Relaxed structures: Im-3m Cs(110) on I41md NbP(001)

5 cells of Cs(110) on 12 of NbP(001), with [1-1-3] along [010]; the film is strained by +2.7% and −3.2% in the plane and −0.6% along its normal. The learned potential PET-MAD placed the film on the substrate, for up to three pairs of terminations. DFT then relaxed up to 6 Å on each side of the interface, with the rest of the substrate held and the rest of the film rigid, and the same atoms of each slab alone.

The interface (Cs15Nb60P60), relaxed in r2SCAN+rVV10:
135
Lattice="-10.0029 0 0 -3.3343 -13.3372 0 0 0 38.4" pbc="T T F"
P -11.669 -11.678 7.197
P -8.335 -11.678 7.197
P -5.001 -11.678 7.197
P -11.669 -8.344 7.197
P -8.335 -8.344 7.197
P -5.001 -8.344 7.197
P -8.335 -5.01 7.197
P -5.001 -5.01 7.197
P -1.666 -5.01 7.197
P -8.335 -1.675 7.197
P -5.001 -1.675 7.197
P -1.666 -1.675 7.197
Nb -10 -10.011 8.08
Nb -6.665 -10.011 8.08
Nb -3.331 -10.011 8.08
Nb -10 -6.677 8.08
Nb -6.665 -6.677 8.08
Nb -3.331 -6.677 8.08
Nb -10 -3.343 8.08
Nb -6.665 -3.343 8.08
Nb -3.331 -3.343 8.08
Nb -10 -0.009 8.08
Nb -6.665 -0.009 8.08
Nb -3.331 -0.009 8.08
P -10.001 -11.678 10.016
P -6.667 -11.678 10.016
P -3.333 -11.678 10.016
P -10.001 -8.343 10.016
P -6.667 -8.343 10.016
P -3.333 -8.343 10.016
P -10.001 -5.009 10.016
P -6.667 -5.009 10.016
P -3.333 -5.009 10.016
P -10.001 -1.675 10.016
P -6.667 -1.675 10.016
P -3.333 -1.675 10.016
Nb -11.669 -10.009 10.982
Nb -8.335 -10.009 10.982
Nb -5 -10.009 10.982
Nb -11.669 -6.675 10.982
Nb -8.335 -6.675 10.982
Nb -5 -6.675 10.982
Nb -8.335 -3.341 10.982
Nb -5 -3.341 10.982
Nb -1.666 -3.341 10.982
Nb -8.335 -0.006 10.982
Nb -5 -0.006 10.982
Nb -1.666 -0.006 10.982
P -10.003 -10.003 12.872
P -6.669 -10.003 12.872
P -3.334 -10.003 12.872
P -10.003 -6.669 12.872
P -6.669 -6.669 12.872
P -3.334 -6.669 12.872
P -10.003 -3.334 12.872
P -6.669 -3.334 12.872
P -3.334 -3.334 12.872
P -6.669 0 12.872
P -3.334 0 12.872
P 0 0 12.872
Nb -11.67 -11.67 13.815
Nb -8.336 -11.67 13.815
Nb -5.002 -11.67 13.815
Nb -11.67 -8.336 13.815
Nb -8.336 -8.336 13.815
Nb -5.002 -8.336 13.815
Nb -8.336 -5.002 13.815
Nb -5.002 -5.002 13.815
Nb -1.667 -5.002 13.815
Nb -8.336 -1.667 13.815
Nb -5.002 -1.667 13.815
Nb -1.667 -1.667 13.815
P -11.677 -10.002 15.712
P -8.327 -10.004 15.712
P -5.001 -10.003 15.719
P -8.336 -6.67 15.712
P -4.998 -6.668 15.715
P -1.669 -6.67 15.715
P -8.334 -3.334 15.715
P -5 -3.336 15.717
P -1.668 -3.331 15.717
P -8.335 0.001 15.714
P -4.999 0.001 15.716
P -1.669 -0.002 15.717
Nb -10.003 -11.664 16.662
Nb -6.661 -11.671 16.673
Nb -3.339 -11.673 16.677
Nb -10.001 -8.342 16.662
Nb -6.663 -8.333 16.676
Nb -3.339 -8.334 16.672
Nb -10.007 -5.002 16.671
Nb -6.668 -5.003 16.664
Nb -3.328 -5.002 16.673
Nb -10 -1.668 16.668
Nb -6.663 -1.667 16.675
Nb -3.339 -1.666 16.676
P -11.683 -11.671 18.584
P -8.33 -11.666 18.573
P -4.989 -11.649 18.629
P -5.01 -8.359 18.624
P -11.67 -8.337 18.574
P -8.323 -8.335 18.585
P -8.361 -5.023 18.578
P -4.985 -4.993 18.586
P -1.653 -4.99 18.617
P -5.016 -1.682 18.621
P -1.678 -1.677 18.591
P -8.307 -1.65 18.589
Nb -9.993 -13.286 19.434
Nb -6.671 -13.33 19.392
Nb -10.002 -10.004 19.351
Nb -10.009 -6.711 19.442
Nb -3.331 -6.677 19.393
Nb -6.659 -6.638 19.395
Nb -6.697 -3.395 19.396
Nb -9.97 -3.289 19.392
Nb -10.006 -0.032 19.409
Nb -6.699 -10.026 19.475
Nb -3.3 -9.976 19.474
Nb -3.333 -3.335 19.474
Cs -10.807 -4.649 22.748
Cs -6.086 -1.895 22.73
Cs -4.829 -12.45 22.76
Cs -10.026 -9.945 22.786
Cs -5.279 -7.364 22.754
Cs -11.72 -13.26 27.222
Cs -7.052 -10.592 27.222
Cs -2.384 -7.925 27.222
Cs -7.719 -5.257 27.222
Cs -3.051 -2.59 27.222
Cs -4.383 -11.927 31.546
Cs -9.718 -9.26 31.546
Cs -5.05 -6.592 31.546
Cs -10.385 -3.925 31.546
Cs -5.717 -1.258 31.546

The strained slab of Im-3m Cs(110) alone (Cs15), relaxed in r2SCAN+rVV10:
15
Lattice="-10.0029 0 0 -3.3343 -13.3372 0 0 0 22.4" pbc="T T F"
Cs -4.181 -11.759 6.855
Cs -9.531 -9.088 6.859
Cs -4.875 -6.427 6.866
Cs -10.2 -3.756 6.86
Cs -5.515 -1.085 6.865
Cs -11.567 -13.059 11.222
Cs -6.899 -10.392 11.222
Cs -2.231 -7.724 11.222
Cs -7.566 -5.057 11.222
Cs -2.898 -2.389 11.222
Cs -4.23 -11.727 15.545
Cs -9.565 -9.059 15.545
Cs -4.897 -6.392 15.545
Cs -10.232 -3.724 15.545
Cs -5.564 -1.057 15.545
